Relaxed surfaces of Lu2Ti2O7 (Fd-3m)

Miller indices refer to the conventional cell with roughly a = 10.0 Å. A slab's termination, or an adsorbate's site, needn't be the most stable one. Unless it was free, the lattice is the bulk crystal's, which may come from another functional.

A (331) slab (20 Lu, 70 O and 20 Ti atoms), relaxed in r2SCAN with the first 43 atoms held:
110
Lattice="7.0705 0 0 3.5353 15.4099 0 0 0 27.1035" pbc="T T F"
O 3.839 6.558 11.651
O 6.767 6.558 11.651
O 8.838 12.178 11.831
O 5.303 11.76 11.93
O 3.232 1.553 12.208
O 7.374 1.553 12.208
Ti 1.768 2.839 12.216
Lu 5.303 2.839 12.216
O 3.232 4.125 12.225
O 7.374 4.125 12.225
Lu 3.535 10.544 12.216
Lu 7.071 10.544 12.216
O 8.838 9.327 12.503
O 5.303 8.91 12.602
O 7.374 14.529 12.781
O 10.303 14.529 12.781
O 1.768 6.476 13.175
Ti 3.535 5.677 13.363
Ti 7.071 5.677 13.363
Lu 5.303 13.382 13.363
Ti 8.838 13.382 13.363
O 5.303 4.878 13.552
O 3.232 12.235 13.945
O 7.374 12.235 13.945
O 1.768 2.445 14.125
O 5.303 2.028 14.224
Lu 3.535 0.811 14.51
Lu 7.071 0.811 14.51
O 3.839 7.23 14.502
O 6.767 7.23 14.502
Ti 5.303 8.516 14.51
Lu 8.838 8.516 14.51
O 3.839 9.802 14.519
O 6.767 9.802 14.519
O 5.303 15.004 14.797
O 8.838 14.587 14.896
O 3.232 4.797 15.075
O 7.374 4.797 15.075
O 5.303 12.154 15.469
Ti 1.768 3.65 15.657
Lu 5.303 3.65 15.657
Ti 3.535 11.355 15.657
Ti 7.071 11.355 15.657
O 3.72 5.885 7.498
O 6.886 5.885 7.498
O 3.924 8.367 7.61
O 6.682 8.367 7.61
Ti 5.303 6.866 7.715
Lu 1.768 7.293 7.656
O 3.378 3.057 8.16
O 7.227 3.057 8.16
O 8.838 9.377 8.497
O 5.303 10.643 8.581
Ti 1.768 2.281 8.81
Lu 5.303 1.922 8.943
Ti 3.645 9.692 8.873
Ti 6.961 9.692 8.873
O 0.436 0.939 9.44
O 3.099 0.939 9.44
Lu 3.538 4.828 9.449
Lu 7.068 4.828 9.449
O 1.768 6.278 9.494
O 5.303 6.447 9.5
O 3.229 11.303 9.881
O 7.377 11.303 9.881
Lu 5.303 12.609 9.944
O 3.193 13.803 9.907
O 7.412 13.803 9.907
O 5.303 3.647 10.129
Ti 8.838 12.597 10.095
O 1.768 3.485 10.175
O 3.778 8.802 10.462
O 6.828 8.802 10.462
O 5.303 0.793 10.818
Ti 3.575 15.407 10.979
Ti 7.031 15.407 10.979
Ti 5.303 7.609 11.184
O 5.303 14.519 11.224
Lu 1.768 7.522 11.257
O 8.838 10.556 15.816
O 3.426 2.431 16.251
O 7.18 2.431 16.251
O 1.768 7.606 16.394
O 5.303 8.074 16.364
Lu 3.613 6.504 16.741
Lu 6.992 6.504 16.741
O 3.202 12.865 16.816
O 7.404 12.865 16.816
Lu 5.303 13.94 16.826
O 5.303 5.223 17.035
O 1.768 4.694 17.138
O 7.166 15.38 17.084
O 10.51 15.38 17.084
Ti 8.838 14.045 17.177
O 3.902 10.395 17.262
O 6.704 10.395 17.262
Ti 3.521 1.571 17.847
Ti 7.085 1.571 17.847
Lu 8.838 9.193 17.906
Ti 5.303 9.05 18.181
O 5.303 1.91 18.37
O 3.708 8.035 18.406
O 6.898 8.035 18.406
O 1.768 1.648 18.503
O 5.303 13.176 18.75
Lu 3.618 11.812 18.866
Lu 6.988 11.812 18.866
O 8.838 13.631 18.856
O 8.838 10.809 19.27
O 5.303 10.451 19.461

A (110) slab (12 Lu, 42 O and 12 Ti atoms), relaxed in r2SCAN with the first 34 atoms held:
66
Lattice="7.0705 0 0 0 9.9992 0 0 0 26.4524" pbc="T T F"
O 0.303 3.75 11.155
O 3.232 3.75 11.155
O 3.839 6.25 11.155
O 6.767 6.25 11.155
Ti 1.768 2.5 11.459
Lu 5.303 2.5 11.459
Lu 1.768 7.499 11.459
Ti 5.303 7.499 11.459
O 0.303 1.25 11.762
O 3.232 1.25 11.762
O 3.839 8.749 11.762
O 6.767 8.749 11.762
Ti 0 0 13.226
Ti 3.535 0 13.226
O 5.303 0.821 13.226
O 1.768 3.321 13.226
O 5.303 3.75 13.226
Lu 0 5 13.226
Lu 3.535 5 13.226
O 1.768 6.25 13.226
O 5.303 6.678 13.226
O 1.768 9.178 13.226
O 0.303 1.25 14.691
O 3.232 1.25 14.691
O 3.839 8.749 14.691
O 6.767 8.749 14.691
Ti 1.768 2.5 14.994
Lu 5.303 2.5 14.994
Lu 1.768 7.499 14.994
Ti 5.303 7.499 14.994
O 0.303 3.75 15.297
O 3.232 3.75 15.297
O 3.839 6.25 15.297
O 6.767 6.25 15.297
O 0.205 1.277 7.716
O 3.33 1.277 7.716
Ti 1.768 2.219 8.013
Lu 5.303 2.665 8.077
O 0.322 3.802 8.244
O 3.213 3.802 8.244
O 5.303 4.36 9.599
O 5.303 1.4 9.7
O 1.768 1.738 9.748
Ti 0.111 4.885 9.728
Ti 3.425 4.885 9.728
O 1.768 5.771 9.665
O 5.303 8.539 9.666
O 1.768 8.851 9.784
Lu 3.579 9.926 9.756
Lu 7.026 9.926 9.756
O 1.768 1.738 16.705
Ti 0.111 4.885 16.724
Ti 3.425 4.885 16.724
O 1.768 8.851 16.669
Lu 3.579 9.926 16.697
Lu 7.026 9.926 16.697
O 5.303 1.4 16.752
O 1.768 5.771 16.788
O 5.303 8.539 16.786
O 5.303 4.36 16.853
O 0.322 3.802 18.208
O 3.213 3.802 18.208
Ti 1.768 2.219 18.44
Lu 5.303 2.665 18.376
O 0.205 1.277 18.737
O 3.33 1.277 18.737

A (331) slab (20 Lu, 70 O and 20 Ti atoms), relaxed in r2SCAN with the first 44 atoms held:
110
Lattice="7.0705 0 0 3.5353 15.4099 0 0 0 26.6115" pbc="T T F"
O 1.768 6.476 11.159
Ti 3.535 5.677 11.348
Ti 7.071 5.677 11.348
Lu 5.303 13.382 11.348
Ti 8.838 13.382 11.348
O 5.303 4.878 11.536
O 3.232 12.235 11.93
O 7.374 12.235 11.93
O 1.768 2.445 12.11
O 5.303 2.028 12.208
Lu 3.535 0.811 12.495
Lu 7.071 0.811 12.495
O 3.839 7.23 12.486
O 6.767 7.23 12.486
Ti 5.303 8.516 12.495
Lu 8.838 8.516 12.495
O 3.839 9.802 12.503
O 6.767 9.802 12.503
O 5.303 15.004 12.781
O 8.838 14.587 12.88
O 3.232 4.797 13.06
O 7.374 4.797 13.06
O 5.303 12.154 13.453
Ti 1.768 3.65 13.642
Lu 5.303 3.65 13.642
Ti 3.535 11.355 13.642
Ti 7.071 11.355 13.642
O 8.838 10.556 13.83
O 3.232 2.503 14.224
O 7.374 2.503 14.224
O 5.303 8.122 14.404
O 1.768 7.705 14.502
O 3.839 0.07 14.797
O 6.767 0.07 14.797
Lu 3.535 6.488 14.789
Lu 7.071 6.488 14.789
O 3.232 12.907 14.78
O 7.374 12.907 14.78
Lu 5.303 14.193 14.789
Ti 8.838 14.193 14.789
O 5.303 5.272 15.075
O 1.768 4.854 15.174
O 3.839 10.474 15.354
O 6.767 10.474 15.354
O 1.768 6.009 7.672
O 3.349 11.516 7.8
O 7.257 11.516 7.8
O 7.445 14.007 7.815
O 10.232 14.007 7.815
Lu 5.303 12.851 7.899
Ti 8.838 12.48 7.963
O 5.303 3.871 8.199
O 1.768 3.229 8.3
Lu 3.372 4.729 8.291
Lu 7.234 4.729 8.291
O 3.743 8.768 8.489
O 6.863 8.768 8.489
O 5.303 0.8 8.804
O 5.303 14.898 8.885
Lu 1.768 7.615 9.064
Ti 5.303 7.963 9.099
Ti 7.185 15.321 9.065
Ti 10.492 15.321 9.065
O 3.936 6.466 9.553
O 6.67 6.466 9.553
O 5.303 11.929 9.769
O 8.838 12.16 9.763
Lu 3.528 10.511 9.87
Lu 7.078 10.511 9.87
Lu 5.303 2.779 10.127
O 3.279 1.516 10.162
O 7.326 1.516 10.162
Ti 1.768 2.698 10.165
O 3.193 4.066 10.306
O 7.412 4.066 10.306
O 8.838 9.373 10.444
O 5.303 9.099 10.51
O 7.317 14.457 10.681
O 10.359 14.457 10.681
O 5.303 2.416 15.739
Lu 8.838 9.477 15.878
Ti 3.55 1.601 16.083
Ti 7.056 1.601 16.083
Ti 5.303 9.547 16.133
O 1.768 0.806 16.192
O 3.709 8.321 16.653
O 6.897 8.321 16.653
O 5.303 13.445 16.745
O 8.838 13.696 16.666
Lu 5.303 4.213 16.936
O 3.56 5.764 17.002
O 7.045 5.764 17.002
O 3.253 3.191 17.082
O 7.353 3.191 17.082
Lu 3.51 12.184 17.078
Lu 7.096 12.184 17.078
Ti 1.768 4.4 17.243
O 8.838 10.996 17.315
O 5.303 10.75 17.494
O 3.932 0.609 17.616
O 6.674 0.609 17.616
Ti 3.53 7.199 18.073
Ti 7.076 7.199 18.073
Lu 5.303 15.03 18.063
Ti 8.838 14.637 18.21
O 1.768 7.704 18.508
O 3.354 13.741 18.721
O 7.252 13.741 18.721
O 1.768 4.987 18.822
O 5.303 7.208 18.766

A (111) slab (8 Lu, 28 O and 8 Ti atoms), relaxed in r2SCAN with the first 19 atoms held:
44
Lattice="7.0705 0 0 -3.5353 6.1233 0 0 0 25.3429" pbc="T T F"
O -1.768 5.103 10.259
Lu 1.768 1.021 10.981
Ti 5.303 1.021 10.981
Lu 0 4.082 10.981
Lu 3.535 4.082 10.981
O 1.768 3.062 11.702
O 3.839 0.175 11.95
O 6.767 0.175 11.95
O 5.303 2.711 11.95
O 1.768 0.67 13.393
O -0.303 4.257 13.393
O 3.839 4.257 13.393
Ti 0 0 13.867
Ti 3.535 0 13.867
Ti -1.768 3.062 13.867
Lu 1.768 3.062 13.867
O -0.303 1.866 14.341
O 3.839 1.866 14.341
O 1.768 5.453 14.341
O 3.86 0.187 7.5
O 6.746 0.187 7.5
O 5.303 2.687 7.5
Lu -1.768 5.103 8.013
Ti -0.08 1.995 8.13
Ti 3.616 1.995 8.13
Ti 1.768 5.196 8.13
O 1.768 1.404 8.184
O 0.332 3.89 8.184
O 3.203 3.89 8.184
O -0.232 1.907 9.938
O 3.768 1.907 9.938
O 1.768 5.371 9.938
O -1.768 3.494 15.643
O -3.161 5.907 15.643
O -0.374 5.907 15.643
O 1.768 3.062 15.91
Lu -0.009 2.036 16.685
Lu 3.544 2.036 16.685
Lu 1.768 5.113 16.685
Ti -1.768 5.103 16.991
O 5.303 1.021 17.288
O 1.768 0.801 17.575
O -0.19 4.192 17.575
O 3.725 4.192 17.575

A (210) slab (20 Lu, 70 O and 20 Ti atoms), relaxed in r2SCAN with the first 40 atoms held:
110
Lattice="9.9992 0 0 -4.9996 11.1795 0 0 0 26.4195" pbc="T T F"
O -1.25 7.458 11.149
O 1.25 6.883 11.341
O 0.821 1.677 11.533
O 3.75 1.677 11.533
O 6.678 1.677 11.533
O 6.25 7.65 11.725
O 3.75 7.075 11.916
Ti 0 0 12.092
Lu 5 0 12.092
Lu -2.5 5.59 12.092
Ti 2.5 5.59 12.092
O 1.25 4.105 12.267
O -1.25 3.529 12.459
O -1.679 9.503 12.651
O 1.25 9.503 12.651
O 4.179 9.503 12.651
O 3.75 4.296 12.843
O 6.25 3.721 13.034
Lu 2.5 2.236 13.21
Ti 7.499 2.236 13.21
Lu 0 7.826 13.21
Ti 5 7.826 13.21
O 8.749 0.751 13.385
O 1.25 0.175 13.577
O -1.25 6.149 13.769
O 1.679 6.149 13.769
O 5.821 6.149 13.769
O 6.25 0.943 13.961
O 3.75 0.367 14.152
Lu 0 4.472 14.328
Ti 5 4.472 14.328
Ti -2.5 10.062 14.328
Lu 2.5 10.062 14.328
O -3.75 8.576 14.503
O 3.75 8.001 14.695
O 1.25 2.795 14.887
O 4.179 2.795 14.887
O 8.32 2.795 14.887
O -1.25 8.768 15.078
O 1.25 8.193 15.27
O 6.371 3.444 7.07
O 5.074 0.369 7.633
Ti 5.239 2.269 7.737
Lu 2.311 7.423 7.869
O 3.78 5.902 8.042
O 8.076 0.126 8.259
O 1.243 0.401 8.293
O 3.578 2.894 8.325
O -1.534 6.183 8.383
O 0.488 8.393 8.585
O 1.266 5.831 8.657
Lu 7.606 4.195 8.778
Ti 2.703 4.526 8.866
Ti 0.057 10.185 8.86
Lu 4.983 10.207 8.987
O 6.07 2.36 9.326
O -3.611 8.364 9.286
O 3.526 8.351 9.256
O 1.382 3.369 9.614
Ti -0.34 6.577 9.593
Ti 7.586 0.981 9.696
Lu 2.264 1.309 9.741
O 8.7 2.53 9.706
Lu 4.984 6.755 9.912
O -1.387 10.314 9.925
O 1.21 10.607 10.196
O 6.3 5.022 10.302
O 3.503 4.912 10.431
O -0.836 4.991 10.461
O 3.732 10.991 10.673
Ti -2.601 8.857 10.771
O -3.765 10.378 10.898
Ti 0.003 3.336 10.958
Lu 2.585 8.881 11.14
Lu 5.155 3.294 11.195
Lu -2.698 6.808 15.321
Ti 4.925 1.156 15.408
Ti 2.498 6.818 15.359
Lu -0.01 1.169 15.478
O 3.808 5.354 15.55
O 6.279 4.597 15.732
O 0.88 10.633 15.943
O -3.474 10.591 15.995
O 3.755 10.567 16.029
O 1.241 5.315 16.066
O -1.337 5.075 16.516
O 6.243 1.908 16.704
Ti 7.638 3.357 16.74
Ti -0.048 9.107 16.69
Lu 2.216 3.404 16.876
O 6.185 7.245 17.085
Lu 5.168 9.102 17.067
O 3.835 1.305 17.154
O 1.239 1.613 17.317
Lu 5.089 5.472 17.317
O 3.159 7.249 17.302
Lu 7.462 0.127 17.43
O 8.636 1.984 17.367
Ti 0.151 5.617 17.496
O -1.351 9.86 17.518
Ti 2.227 0.056 17.561
O 0.422 7.44 17.859
O 3.811 3.971 18.205
O 6.568 3.965 18.233
O 1.194 9.732 18.224
Lu 5.09 2.461 18.419
O 0.89 4.39 18.439
Ti 2.264 8.294 18.489
O -3.805 10.236 18.556
O 3.588 9.449 18.651

A (111) slab (32 Lu, 112 O and 32 Ti atoms), relaxed in r2SCAN with the first 76 atoms held:
176
Lattice="14.1411 0 0 -7.0705 12.2465 0 0 0 26.7861" pbc="T T F"
O -1.768 3.412 11.455
O 5.303 3.412 11.455
O -3.232 5.948 11.455
O -0.303 5.948 11.455
O 3.839 5.948 11.455
O 6.767 5.948 11.455
O -5.303 9.535 11.455
O 1.768 9.535 11.455
O -6.767 12.071 11.455
O -3.839 12.071 11.455
O 0.303 12.071 11.455
O 3.232 12.071 11.455
O 1.768 3.062 11.702
O 8.838 3.062 11.702
O -1.768 9.185 11.702
O 5.303 9.185 11.702
Lu 0 2.041 12.424
Lu 3.535 2.041 12.424
Lu 7.071 2.041 12.424
Lu 10.606 2.041 12.424
Ti -1.768 5.103 12.424
Lu 1.768 5.103 12.424
Ti 5.303 5.103 12.424
Lu 8.838 5.103 12.424
Lu -3.535 8.164 12.424
Lu 0 8.164 12.424
Lu 3.535 8.164 12.424
Lu 7.071 8.164 12.424
Ti -5.303 11.226 12.424
Lu -1.768 11.226 12.424
Ti 1.768 11.226 12.424
Lu 5.303 11.226 12.424
O 5.303 1.021 13.145
O 12.373 1.021 13.145
O 1.768 7.144 13.145
O 8.838 7.144 13.145
O 1.768 0.67 13.393
O 8.838 0.67 13.393
O -0.303 4.257 13.393
O 3.839 4.257 13.393
O 6.767 4.257 13.393
O 10.909 4.257 13.393
O -1.768 6.794 13.393
O 5.303 6.794 13.393
O -3.839 10.381 13.393
O 0.303 10.381 13.393
O 3.232 10.381 13.393
O 7.374 10.381 13.393
O 0.303 2.216 14.836
O 3.232 2.216 14.836
O 7.374 2.216 14.836
O 10.303 2.216 14.836
O 1.768 4.753 14.836
O 8.838 4.753 14.836
O -3.232 8.339 14.836
O -0.303 8.339 14.836
O 3.839 8.339 14.836
O 6.767 8.339 14.836
O -1.768 10.876 14.836
O 5.303 10.876 14.836
Ti 1.768 1.021 15.31
Lu 5.303 1.021 15.31
Ti 8.838 1.021 15.31
Lu 12.373 1.021 15.31
Ti 0 4.082 15.31
Ti 3.535 4.082 15.31
Ti 7.071 4.082 15.31
Ti 10.606 4.082 15.31
Ti -1.768 7.144 15.31
Lu 1.768 7.144 15.31
Ti 5.303 7.144 15.31
Lu 8.838 7.144 15.31
Ti -3.535 10.205 15.31
Ti 0 10.205 15.31
Ti 3.535 10.205 15.31
Ti 7.071 10.205 15.31
O 5.303 0.925 8.662
O 1.685 7.192 8.662
O 8.921 7.192 8.662
O -1.768 6.773 9.042
O -3.856 10.391 9.042
O 0.321 10.391 9.042
O 1.84 0.576 9.052
O 8.766 0.576 9.052
O 3.884 4.284 9.058
O 6.722 4.284 9.058
O -0.349 4.367 9.052
O 10.955 4.367 9.052
O 5.303 6.741 9.058
O 3.114 10.365 9.052
O 7.492 10.365 9.052
Ti 3.69 0.018 9.559
Ti 6.916 0.018 9.559
Ti 5.303 2.972 9.592
Lu 1.819 3.091 9.567
Lu 8.787 3.091 9.567
Ti -1.768 3.245 9.611
Ti 0.093 6.248 9.559
Ti 3.457 6.168 9.592
Ti 7.149 6.168 9.592
Ti 10.513 6.248 9.559
Ti 1.706 9.042 9.559
Ti 8.899 9.042 9.559
Lu 5.303 9.125 9.567
Lu -1.768 9.185 9.593
Ti -6.912 12.155 9.611
Ti 3.376 12.155 9.611
O -0.32 1.856 9.777
O 10.926 1.856 9.777
O 5.303 11.596 9.777
O 3.67 1.971 10.172
O 6.936 1.971 10.172
O 1.774 5.254 10.172
O 8.832 5.254 10.172
O -3.633 8.108 10.224
O 0.098 8.108 10.224
O 3.407 8.083 10.172
O 7.198 8.083 10.172
O -1.768 11.339 10.224
O -1.768 3.372 15.702
O -6.802 12.091 15.702
O 3.266 12.091 15.702
O 5.303 3.422 15.756
O -3.211 5.896 15.808
O -0.325 5.896 15.808
O 3.847 5.943 15.756
O 6.759 5.943 15.756
O -5.338 9.58 15.808
O 1.802 9.58 15.808
O -3.895 12.079 15.808
O 0.359 12.079 15.808
O 3.285 3.938 17.202
O 7.32 3.938 17.202
O 5.303 7.432 17.202
O -1.768 7.517 17.191
O -3.212 10.019 17.191
O -0.323 10.019 17.191
O 1.613 1.431 17.276
O 8.993 1.431 17.276
O 0.278 3.743 17.276
O 10.328 3.743 17.276
O 3.968 10.134 17.276
O 6.638 10.134 17.276
O 5.303 1.016 17.4
O 1.764 7.146 17.4
O 8.842 7.146 17.4
O 12.373 1.021 17.74
Lu -1.768 3.274 17.847
Lu -6.887 12.14 17.847
Lu 3.352 12.14 17.847
Lu 5.303 3.064 18.207
Lu 3.537 6.122 18.207
Lu 7.069 6.122 18.207
Lu -3.473 6.22 18.164
Lu -0.062 6.22 18.164
Lu -5.188 9.19 18.164
Lu 1.653 9.19 18.164
Lu -3.483 12.145 18.164
Lu -0.052 12.145 18.164
Ti 2.06 3.23 18.301
Ti 8.546 3.23 18.301
Ti 5.303 8.848 18.301
Ti -1.768 9.185 18.478
O -1.768 5.098 18.844
O 5.303 5.103 18.832
O -5.307 11.228 18.844
O 1.772 11.228 18.844
O 3.368 2.197 19.099
O 7.238 2.197 19.099
O 1.819 4.88 19.099
O 8.787 4.88 19.099
O 3.754 8.232 19.099
O 6.852 8.232 19.099
O -3.345 8.274 19.107
O -0.191 8.274 19.107
O -1.768 11.006 19.107
